Relaxed structures from a DFT study of Sc(CH3CH(CH2)CH3)Cp2 adsorbed on Al/Sc-terminated Al3Sc(111)

They can include metastable forms and reference structures, such as a clean host or a free molecule. Learned potentials proposed many of the starting structures, and made any amorphous part.

A slab (Al84C14H19Sc29), relaxed in rev-vdW-DF2 with the first 56 atoms held:
146
Lattice="15.3199 0 0 -7.66 13.2674 0 0 0 27.5" pbc="T T F"
Sc 0 0 6
Al 7.66 0 6
Al 2.736 0.948 6
Al 10.396 0.948 6
Sc 5.471 1.895 6
Al 13.131 1.895 6
Al 0.547 2.843 6
Al 8.207 2.843 6
Al 3.283 3.791 6
Sc 10.943 3.791 6
Al -1.641 4.738 6
Al 6.019 4.738 6
Sc 1.094 5.686 6
Al 8.754 5.686 6
Al -3.83 6.634 6
Al 3.83 6.634 6
Al -1.094 7.581 6
Sc 6.566 7.581 6
Al 1.641 8.529 6
Al 9.301 8.529 6
Sc -3.283 9.477 6
Al 4.377 9.477 6
Al -0.547 10.424 6
Al 7.113 10.424 6
Al -5.471 11.372 6
Sc 2.189 11.372 6
Al -2.736 12.32 6
Al 4.924 12.32 6
Al 6.019 0.316 8.364
Al 13.678 0.316 8.364
Al 1.094 1.264 8.364
Sc 8.754 1.264 8.364
Al 3.83 2.211 8.364
Al 11.49 2.211 8.364
Sc -1.094 3.159 8.364
Al 6.566 3.159 8.364
Al 1.641 4.107 8.364
Al 9.301 4.107 8.364
Sc 4.377 5.054 8.364
Al 12.037 5.054 8.364
Al -0.547 6.002 8.364
Al 7.113 6.002 8.364
Al 2.189 6.95 8.364
Sc 9.848 6.95 8.364
Al -2.736 7.897 8.364
Al 4.924 7.897 8.364
Sc 0 8.845 8.364
Al 7.66 8.845 8.364
Al -4.924 9.793 8.364
Al 2.736 9.793 8.364
Al -2.189 10.74 8.364
Sc 5.471 10.74 8.364
Al 0.547 11.688 8.364
Al 8.207 11.688 8.364
Sc -4.377 12.636 8.364
Al 3.283 12.636 8.364
Sc 12.04 0.636 10.731
Sc 2.186 2.515 10.68
Sc 7.671 4.413 10.706
Sc -2.198 6.323 10.726
Sc 3.277 8.221 10.713
Sc 8.754 10.11 10.73
Sc -1.094 12.003 10.728
Al 6.546 12.001 10.748
Al 4.373 0.611 10.783
Al -0.56 1.621 10.769
Al 7.137 1.569 10.794
Al 9.835 2.502 10.783
Al 4.928 3.506 10.752
Al 12.629 3.475 10.786
Al -0.009 4.426 10.819
Al 2.747 5.373 10.768
Al 10.386 5.408 10.777
Al 5.5 6.332 10.812
Al 0.538 7.268 10.815
Al 8.195 7.269 10.837
Al -4.389 8.195 10.761
Al -1.595 9.153 10.785
Al 6.027 9.15 10.836
Al 1.065 10.093 10.775
Al -3.837 11.095 10.782
Al 3.865 11.065 10.765
Al -5.98 12.943 10.773
Al 1.628 12.988 10.772
Sc -0.001 0.021 13.048
Al 3.267 3.741 12.998
Al 3.89 6.619 13.042
Sc 5.452 1.942 13.141
Sc 10.962 3.799 13.073
Al 6.045 4.737 13.143
Al 9.411 8.495 13.12
Sc -3.263 9.489 13.065
Al 4.339 9.577 13.144
Al 7.067 10.542 13.102
Sc 2.175 11.409 13.061
Al 2.726 0.912 13.2
Al 0.521 2.822 13.2
Al 8.228 2.836 13.24
Al 8.82 5.683 13.173
Al 1.612 8.608 13.185
Al 7.657 0.04 13.284
Al 10.379 0.97 13.27
Al 13.144 1.928 13.264
Al -1.615 4.734 13.274
Sc 1.191 5.689 13.331
Al -3.825 6.646 13.27
Al -1.077 7.607 13.271
Al -0.546 10.425 13.271
Al -5.461 11.386 13.281
Al -2.752 12.346 13.282
Al 4.925 12.326 13.269
Sc 6.574 7.643 13.671
H 1.835 6.609 15.185
Sc 4.095 4.777 15.446
H 1.263 4.877 15.431
H 5.264 1.639 15.515
C 7.079 9.095 15.709
H 7.432 10.126 15.689
C 1.942 5.683 15.825
C 7.904 7.94 15.811
H 8.992 7.93 15.841
C 5.725 8.684 15.848
H 4.859 9.34 15.918
C 7.066 6.814 16.019
C 5.721 7.279 16.045
C 4.977 2.506 16.128
H 7.406 5.798 16.195
H 6.918 3.565 16.417
H 4.837 6.747 16.413
H 2.815 2.089 16.532
H -0.118 7.539 16.463
H -0.731 5.878 16.628
C 3.706 2.678 16.742
C 5.865 3.47 16.671
C -0.072 6.631 17.089
C 1.371 6.119 17.188
H 2.368 8.053 17.155
C 5.142 4.243 17.615
C 3.811 3.744 17.667
H 1.357 5.233 17.848
C 2.267 7.183 17.828
H 3.277 6.795 18.034
H -0.478 6.883 18.082
H 5.546 5.053 18.22
H 3.018 4.107 18.314
H 1.849 7.545 18.779

A slab (Al84C14H19Sc29), relaxed in rev-vdW-DF2 with the first 56 atoms held:
146
Lattice="15.3199 0 0 -7.66 13.2674 0 0 0 27.5" pbc="T T F"
Sc 0 0 6
Al 7.66 0 6
Al 2.736 0.948 6
Al 10.396 0.948 6
Sc 5.471 1.895 6
Al 13.131 1.895 6
Al 0.547 2.843 6
Al 8.207 2.843 6
Al 3.283 3.791 6
Sc 10.943 3.791 6
Al -1.641 4.738 6
Al 6.019 4.738 6
Sc 1.094 5.686 6
Al 8.754 5.686 6
Al -3.83 6.634 6
Al 3.83 6.634 6
Al -1.094 7.581 6
Sc 6.566 7.581 6
Al 1.641 8.529 6
Al 9.301 8.529 6
Sc -3.283 9.477 6
Al 4.377 9.477 6
Al -0.547 10.424 6
Al 7.113 10.424 6
Al -5.471 11.372 6
Sc 2.189 11.372 6
Al -2.736 12.32 6
Al 4.924 12.32 6
Al 6.019 0.316 8.364
Al 13.678 0.316 8.364
Al 1.094 1.264 8.364
Sc 8.754 1.264 8.364
Al 3.83 2.211 8.364
Al 11.49 2.211 8.364
Sc -1.094 3.159 8.364
Al 6.566 3.159 8.364
Al 1.641 4.107 8.364
Al 9.301 4.107 8.364
Sc 4.377 5.054 8.364
Al 12.037 5.054 8.364
Al -0.547 6.002 8.364
Al 7.113 6.002 8.364
Al 2.189 6.95 8.364
Sc 9.848 6.95 8.364
Al -2.736 7.897 8.364
Al 4.924 7.897 8.364
Sc 0 8.845 8.364
Al 7.66 8.845 8.364
Al -4.924 9.793 8.364
Al 2.736 9.793 8.364
Al -2.189 10.74 8.364
Sc 5.471 10.74 8.364
Al 0.547 11.688 8.364
Al 8.207 11.688 8.364
Sc -4.377 12.636 8.364
Al 3.283 12.636 8.364
Sc 12.033 0.641 10.728
Sc 7.68 4.434 10.691
Sc -2.189 6.319 10.71
Al 5.47 6.305 10.749
Al 6.014 9.188 10.738
Sc 8.749 10.109 10.716
Sc -1.093 12 10.718
Al -6.004 12.935 10.747
Al 4.381 0.612 10.775
Al -0.554 1.618 10.785
Al 7.113 1.59 10.807
Sc 2.212 2.525 10.752
Al 9.823 2.503 10.784
Al 4.927 3.515 10.817
Al 12.623 3.468 10.776
Al 0.013 4.418 10.796
Al 2.752 5.383 10.792
Al 10.391 5.407 10.774
Al 0.543 7.291 10.803
Al 8.254 7.27 10.762
Al -4.397 8.198 10.773
Sc 3.285 8.207 10.753
Al -1.618 9.159 10.769
Al 1.069 10.081 10.795
Al -3.847 11.092 10.78
Al 3.844 11.064 10.759
Al 6.536 11.98 10.778
Al 1.624 12.988 10.781
Sc 6.569 7.61 13.022
Al 2.693 0.798 13.094
Sc 10.934 3.793 13.062
Al 6.078 4.814 13.138
Sc -3.287 9.479 13.065
Al 4.399 9.527 13.111
Sc 2.183 11.383 13.075
Sc 7.649 13.256 13.06
Al 7.667 0.025 13.235
Sc 5.404 1.946 13.207
Al 0.541 2.833 13.236
Al 8.206 2.851 13.218
Al -1.674 4.701 13.168
Sc 1.103 5.703 13.188
Al -1.101 7.634 13.168
Al -2.761 12.311 13.225
Al 10.365 0.96 13.264
Al 13.147 1.916 13.272
Al 3.308 3.803 13.279
Al 8.768 5.723 13.259
Al 3.828 6.584 13.269
Al 11.478 6.639 13.259
Al 9.303 8.512 13.253
Al -0.547 10.422 13.263
Al 7.087 10.433 13.257
Al -5.479 11.352 13.274
Al 4.921 12.308 13.261
Al 1.64 8.55 13.373
C 4.027 2.863 15.14
H 0.04 5.239 15.055
H 5.981 1.678 15.161
H 3.084 2.36 15.42
H 3.97 3.891 15.544
H 5.74 7.518 15.668
H 4.316 9.841 15.706
C 5.205 2.16 15.846
C 0.577 5.707 15.903
H 4.123 0.279 16.123
H 6.363 4.005 16.065
Sc 2.575 7.164 16.167
H -0.55 7.627 16.162
C 4.984 7.812 16.393
C 4.247 9.022 16.419
H 1.898 4.036 16.581
C 0.142 6.89 16.568
C 4.723 0.989 16.712
C 6.038 3.147 16.673
C 1.439 5 16.786
H 5.577 0.442 17.141
H 6.938 2.66 17.081
H 4.101 1.367 17.538
H 5.436 3.522 17.517
C 4.635 7.06 17.548
C 3.443 9.02 17.589
H 5.042 6.088 17.823
C 0.773 6.933 17.829
H 2.765 9.815 17.896
C 1.573 5.758 17.963
C 3.708 7.825 18.299
H 0.659 7.718 18.573
H 2.174 5.486 18.827
H 3.266 7.54 19.248

A slab (Al84C14H19Sc29), relaxed in rev-vdW-DF2 with the first 56 atoms held:
146
Lattice="15.3199 0 0 -7.66 13.2674 0 0 0 27.5" pbc="T T F"
Sc 0 0 6
Al 7.66 0 6
Al 2.736 0.948 6
Al 10.396 0.948 6
Sc 5.471 1.895 6
Al 13.131 1.895 6
Al 0.547 2.843 6
Al 8.207 2.843 6
Al 3.283 3.791 6
Sc 10.943 3.791 6
Al -1.641 4.738 6
Al 6.019 4.738 6
Sc 1.094 5.686 6
Al 8.754 5.686 6
Al -3.83 6.634 6
Al 3.83 6.634 6
Al -1.094 7.581 6
Sc 6.566 7.581 6
Al 1.641 8.529 6
Al 9.301 8.529 6
Sc -3.283 9.477 6
Al 4.377 9.477 6
Al -0.547 10.424 6
Al 7.113 10.424 6
Al -5.471 11.372 6
Sc 2.189 11.372 6
Al -2.736 12.32 6
Al 4.924 12.32 6
Al 6.019 0.316 8.364
Al 13.678 0.316 8.364
Al 1.094 1.264 8.364
Sc 8.754 1.264 8.364
Al 3.83 2.211 8.364
Al 11.49 2.211 8.364
Sc -1.094 3.159 8.364
Al 6.566 3.159 8.364
Al 1.641 4.107 8.364
Al 9.301 4.107 8.364
Sc 4.377 5.054 8.364
Al 12.037 5.054 8.364
Al -0.547 6.002 8.364
Al 7.113 6.002 8.364
Al 2.189 6.95 8.364
Sc 9.848 6.95 8.364
Al -2.736 7.897 8.364
Al 4.924 7.897 8.364
Sc 0 8.845 8.364
Al 7.66 8.845 8.364
Al -4.924 9.793 8.364
Al 2.736 9.793 8.364
Al -2.189 10.74 8.364
Sc 5.471 10.74 8.364
Al 0.547 11.688 8.364
Al 8.207 11.688 8.364
Sc -4.377 12.636 8.364
Al 3.283 12.636 8.364
Sc 12.032 0.627 10.723
Sc 2.198 2.531 10.716
Sc 7.662 4.432 10.722
Sc -2.184 6.315 10.716
Sc 3.283 8.211 10.711
Sc -1.087 12.009 10.709
Al 4.36 0.613 10.777
Al -0.556 1.591 10.77
Al 7.145 1.584 10.777
Al 9.822 2.509 10.775
Al 4.922 3.503 10.772
Al 12.613 3.469 10.77
Al -0.019 4.402 10.768
Al 2.772 5.367 10.776
Al 10.386 5.407 10.775
Al 5.452 6.295 10.769
Al 0.538 7.294 10.776
Al 8.242 7.272 10.759
Al -4.377 8.203 10.761
Al -1.61 9.154 10.774
Al 6.017 9.189 10.755
Al 1.075 10.085 10.773
Sc 8.783 10.142 10.833
Al -3.817 11.079 10.781
Al 3.86 11.052 10.774
Al 6.552 11.987 10.826
Al -6.004 12.974 10.79
Al 1.63 12.986 10.778
Sc 6.564 7.586 13.042
Sc 5.469 1.904 13.063
Sc 10.932 3.791 13.06
Sc 1.099 5.695 13.062
Al 9.312 8.422 13.129
Sc -3.272 9.454 13.109
Sc 2.18 11.374 13.059
Sc 15.28 0.03 13.169
Al 2.729 0.929 13.211
Al 13.105 1.96 13.153
Al 0.53 2.904 13.156
Al 11.481 6.605 13.214
Al -1.069 7.589 13.241
Al 4.381 9.498 13.167
Al -0.522 10.395 13.205
Al -2.736 12.331 13.159
Al 7.658 0.017 13.257
Al 10.363 0.949 13.266
Al 8.204 2.824 13.253
Al 3.292 3.805 13.257
Al -1.637 4.723 13.266
Al 6 4.753 13.263
Al 8.754 5.693 13.274
Al 3.84 6.618 13.251
Al 1.633 8.533 13.256
Al 7.06 10.484 13.282
Al 4.882 12.314 13.284
Al -5.429 11.432 13.612
H -0.248 1.262 14.998
H -2.713 10.014 15.261
H -3.945 8.679 15.529
H 9.122 10.028 15.599
C -5.506 10.891 15.635
H 7.207 8.316 15.741
C -0.33 0.633 15.906
H 4.755 9.48 15.901
C -3.396 9.519 15.993
H -5.997 11.794 16.067
H -3.154 12.334 16.113
H 12.766 0.552 16.215
Sc 7.196 11.475 16.361
C 6.851 8.99 16.521
C 13.768 0.41 16.617
H 1.794 0.561 16.574
C 5.569 9.59 16.615
C -4.338 10.564 16.586
H -2.719 9.085 16.745
C 0.743 0.401 16.805
C -3.558 11.815 16.998
H -4.765 10.125 17.51
H -4.195 12.526 17.546
C 7.601 9.379 17.662
H -2.711 11.552 17.651
C 5.527 10.35 17.806
C 14.101 0.002 17.922
H 8.618 9.071 17.893
C -7.46 13.231 18.034
H 4.671 10.916 18.162
C 6.785 10.22 18.456
H 5.738 13.016 18.711
H -6.894 12.951 18.92
H 7.068 10.673 19.402

A slab (Al84C14H19Sc29), relaxed in rev-vdW-DF2 with the first 56 atoms held:
146
Lattice="15.3199 0 0 -7.66 13.2674 0 0 0 27.5" pbc="T T F"
Sc 0 0 6
Al 7.66 0 6
Al 2.736 0.948 6
Al 10.396 0.948 6
Sc 5.471 1.895 6
Al 13.131 1.895 6
Al 0.547 2.843 6
Al 8.207 2.843 6
Al 3.283 3.791 6
Sc 10.943 3.791 6
Al -1.641 4.738 6
Al 6.019 4.738 6
Sc 1.094 5.686 6
Al 8.754 5.686 6
Al -3.83 6.634 6
Al 3.83 6.634 6
Al -1.094 7.581 6
Sc 6.566 7.581 6
Al 1.641 8.529 6
Al 9.301 8.529 6
Sc -3.283 9.477 6
Al 4.377 9.477 6
Al -0.547 10.424 6
Al 7.113 10.424 6
Al -5.471 11.372 6
Sc 2.189 11.372 6
Al -2.736 12.32 6
Al 4.924 12.32 6
Al 6.019 0.316 8.364
Al 13.678 0.316 8.364
Al 1.094 1.264 8.364
Sc 8.754 1.264 8.364
Al 3.83 2.211 8.364
Al 11.49 2.211 8.364
Sc -1.094 3.159 8.364
Al 6.566 3.159 8.364
Al 1.641 4.107 8.364
Al 9.301 4.107 8.364
Sc 4.377 5.054 8.364
Al 12.037 5.054 8.364
Al -0.547 6.002 8.364
Al 7.113 6.002 8.364
Al 2.189 6.95 8.364
Sc 9.848 6.95 8.364
Al -2.736 7.897 8.364
Al 4.924 7.897 8.364
Sc 0 8.845 8.364
Al 7.66 8.845 8.364
Al -4.924 9.793 8.364
Al 2.736 9.793 8.364
Al -2.189 10.74 8.364
Sc 5.471 10.74 8.364
Al 0.547 11.688 8.364
Al 8.207 11.688 8.364
Sc -4.377 12.636 8.364
Al 3.283 12.636 8.364
Sc 12.04 0.637 10.725
Sc 2.192 2.529 10.721
Sc 7.663 4.425 10.725
Sc -2.192 6.327 10.724
Sc 3.293 8.224 10.705
Sc 8.757 10.115 10.727
Sc -1.091 12.009 10.717
Al 4.36 0.606 10.78
Al -0.559 1.612 10.77
Al 7.152 1.577 10.778
Al 9.831 2.508 10.778
Al 4.925 3.503 10.764
Al 12.627 3.471 10.774
Al 0.002 4.43 10.816
Al 2.742 5.379 10.822
Al 10.384 5.397 10.766
Al 5.457 6.296 10.773
Al 0.545 7.274 10.841
Al 8.246 7.263 10.78
Al -4.396 8.201 10.773
Al -1.592 9.153 10.791
Al 6.017 9.196 10.774
Al 1.08 10.093 10.764
Al -3.836 11.085 10.778
Al 3.869 11.06 10.777
Al 6.548 11.986 10.779
Al -5.981 12.946 10.779
Al 1.636 12.983 10.773
Sc 5.489 1.891 13.063
Al 0.492 2.79 13.15
Al 3.386 3.782 13.141
Sc 10.944 3.797 13.062
Sc 6.582 7.592 13.064
Sc -3.279 9.481 13.071
Sc 2.194 11.378 13.062
Sc 7.662 13.262 13.066
Al -1.654 4.703 13.168
Al 3.908 6.638 13.156
Al 11.452 6.657 13.201
Al 1.628 8.575 13.164
Al -0.545 10.42 13.203
Al 7.679 0.019 13.256
Al 2.747 0.934 13.272
Al 10.38 0.956 13.262
Al 13.14 1.912 13.265
Al 8.223 2.828 13.261
Al 6.022 4.746 13.267
Al 8.771 5.709 13.266
Al -1.091 7.609 13.322
Al 9.309 8.522 13.265
Al 4.394 9.497 13.259
Al 7.097 10.434 13.261
Al -5.451 11.394 13.266
Al -2.748 12.327 13.263
Al 4.931 12.305 13.267
Sc 1.115 5.684 13.399
H 1.014 4.518 15.157
H 2.256 5.892 15.151
C 1.43 5.393 15.725
H -2.792 5.977 15.687
H 0.26 9.532 15.749
H -1.241 3.843 16.226
H 2.593 8.282 16.235
H 2.486 2.829 16.379
H 4.12 4.701 16.398
C -2.294 5.773 16.634
C 0.542 9.052 16.684
C -1.472 4.652 16.918
C 1.769 8.385 16.939
H 0.841 3.016 17.024
C 2.051 4.852 17.014
H 3.695 6.311 17.014
Sc -0.014 6.662 17.045
C 1.885 3.333 17.154
C 3.529 5.235 17.16
C -2.376 6.572 17.801
H 1.528 5.298 17.92
H -2.94 7.496 17.9
C -0.246 9 17.859
H -1.237 9.43 17.981
H 2.235 2.984 18.139
H 3.915 4.955 18.152
C -1.054 4.757 18.271
C 1.739 7.93 18.285
H -0.433 4.043 18.808
C -1.61 5.941 18.815
H 2.537 7.402 18.802
C 0.495 8.306 18.851
H -1.485 6.292 19.836
H 0.178 8.113 19.872

A slab (Al84C14H19Sc29), relaxed in rev-vdW-DF2 with the first 56 atoms held:
146
Lattice="15.3199 0 0 -7.66 13.2674 0 0 0 27.5" pbc="T T F"
Sc 0 0 6
Al 7.66 0 6
Al 2.736 0.948 6
Al 10.396 0.948 6
Sc 5.471 1.895 6
Al 13.131 1.895 6
Al 0.547 2.843 6
Al 8.207 2.843 6
Al 3.283 3.791 6
Sc 10.943 3.791 6
Al -1.641 4.738 6
Al 6.019 4.738 6
Sc 1.094 5.686 6
Al 8.754 5.686 6
Al -3.83 6.634 6
Al 3.83 6.634 6
Al -1.094 7.581 6
Sc 6.566 7.581 6
Al 1.641 8.529 6
Al 9.301 8.529 6
Sc -3.283 9.477 6
Al 4.377 9.477 6
Al -0.547 10.424 6
Al 7.113 10.424 6
Al -5.471 11.372 6
Sc 2.189 11.372 6
Al -2.736 12.32 6
Al 4.924 12.32 6
Al 6.019 0.316 8.364
Al 13.678 0.316 8.364
Al 1.094 1.264 8.364
Sc 8.754 1.264 8.364
Al 3.83 2.211 8.364
Al 11.49 2.211 8.364
Sc -1.094 3.159 8.364
Al 6.566 3.159 8.364
Al 1.641 4.107 8.364
Al 9.301 4.107 8.364
Sc 4.377 5.054 8.364
Al 12.037 5.054 8.364
Al -0.547 6.002 8.364
Al 7.113 6.002 8.364
Al 2.189 6.95 8.364
Sc 9.848 6.95 8.364
Al -2.736 7.897 8.364
Al 4.924 7.897 8.364
Sc 0 8.845 8.364
Al 7.66 8.845 8.364
Al -4.924 9.793 8.364
Al 2.736 9.793 8.364
Al -2.189 10.74 8.364
Sc 5.471 10.74 8.364
Al 0.547 11.688 8.364
Al 8.207 11.688 8.364
Sc -4.377 12.636 8.364
Al 3.283 12.636 8.364
Sc 12.042 0.625 10.736
Sc 2.192 2.531 10.71
Sc 7.661 4.42 10.717
Sc -2.184 6.317 10.714
Sc 3.276 8.208 10.7
Al 6.011 9.169 10.742
Sc -1.087 12.011 10.721
Al 4.357 0.603 10.778
Al -0.546 1.58 10.783
Al 7.154 1.579 10.78
Al 9.837 2.506 10.775
Al 4.917 3.503 10.77
Al 12.623 3.465 10.778
Al -0.022 4.4 10.773
Al 2.769 5.366 10.778
Al 10.391 5.391 10.767
Al 5.441 6.285 10.765
Al 8.224 7.24 10.759
Al 0.537 7.296 10.775
Al -4.365 8.198 10.776
Al -1.606 9.162 10.78
Al 1.068 10.088 10.776
Sc 8.762 10.069 10.832
Al -3.829 11.077 10.769
Al 3.852 11.052 10.757
Al 6.54 11.963 10.841
Al -6.004 12.94 10.783
Al 1.639 12.982 10.768
Sc 6.549 7.595 13.031
Sc 2.19 11.386 13.049
Sc 5.486 1.914 13.061
Sc 10.944 3.802 13.062
Sc 1.099 5.699 13.064
Sc -3.259 9.501 13.108
Al 4.379 9.505 13.106
Al -5.4 11.447 13.147
Sc -0.003 0.007 13.188
Al 2.791 0.948 13.178
Al 13.138 1.947 13.209
Al 0.522 2.899 13.172
Al 8.745 5.713 13.198
Al 11.467 6.651 13.153
Al -1.063 7.61 13.232
Al 1.632 8.545 13.247
Al -2.72 12.352 13.249
Al 7.678 0.031 13.266
Al 10.379 0.961 13.255
Al 8.22 2.841 13.254
Al 3.295 3.816 13.256
Al -1.641 4.742 13.266
Al 5.997 4.763 13.253
Al 3.832 6.631 13.253
Al -0.526 10.418 13.26
Al 7.06 10.452 13.266
Al 4.909 12.353 13.354
Al 9.312 8.504 13.566
H 0.746 0.898 15.015
H -3.274 8.709 15.323
C 9.12 8.845 15.609
H 8.77 9.899 15.63
H 3.521 10.266 15.716
H -3.916 10.366 15.739
H 5.622 8.592 15.815
C 0.279 0.342 15.854
H 10.842 6.641 16.019
H 8.267 8.232 15.955
C -3.741 9.343 16.115
Sc 6.364 11.69 16.168
H 13.811 1.613 16.305
H -5.779 12.128 16.346
C 5.426 9.405 16.51
C 4.314 10.284 16.46
C 14.51 0.842 16.625
C 10.289 8.67 16.591
C -6.683 12.654 16.646
C 10.541 7.198 16.923
H -2.981 9.404 16.91
H 9.633 6.718 17.32
H 10.001 9.176 17.538
C 4.385 11.147 17.585
H -3.975 7.088 17.669
C 6.182 9.722 17.671
H 3.675 11.936 17.829
C 14.508 0.163 17.858
C 7.956 12.527 17.871
H 7.093 9.223 17.995
C 5.52 10.776 18.345
H 13.796 0.315 18.665
H 8.233 11.867 18.689
H 5.841 11.234 19.276
